Relaxed point defects in CaPdCd (Pnma)

Each is one defect in a periodic cell, named by the atoms that it adds and removes. Nearby atoms may have rearranged, and its site needn't be the most stable one. Unless it was free, the lattice is the bulk crystal's, which may come from another functional.

One interstitial H atom (Ca8Cd8HPd8), relaxed in r2SCAN with the lattice free:
25
Lattice="7.3011 4.3485 -0.007 -14.6022 0 0.0141 -7.3096 -8.6971 8.486" pbc="T T T"
Cd -4.734 3.253 0.496
Cd 2.603 3.253 0.506
H -7.58 3.253 0.784
Pd -1.957 3.253 1.03
Pd 5.352 3.253 1.015
Ca -7.086 1.064 1.484
Ca 0.215 1.094 1.477
Ca -3.455 1.088 2.684
Ca 3.846 1.069 2.677
Pd -5.605 -1.095 3.136
Pd -12.879 -1.095 3.166
Cd -8.388 -1.095 3.664
Cd -1.1 -1.095 3.707
Cd -13.587 -3.269 4.737
Cd -6.286 -3.271 4.73
Pd -9.063 -3.259 5.285
Pd -1.761 -3.28 5.278
Ca -18.529 -5.444 5.745
Ca -11.222 -5.444 5.725
Ca -14.861 -5.444 6.916
Ca -7.573 -5.444 6.928
Pd -12.715 -3.258 7.361
Pd -5.414 -3.282 7.354
Cd -17.255 -7.632 7.911
Cd -9.954 -7.604 7.904
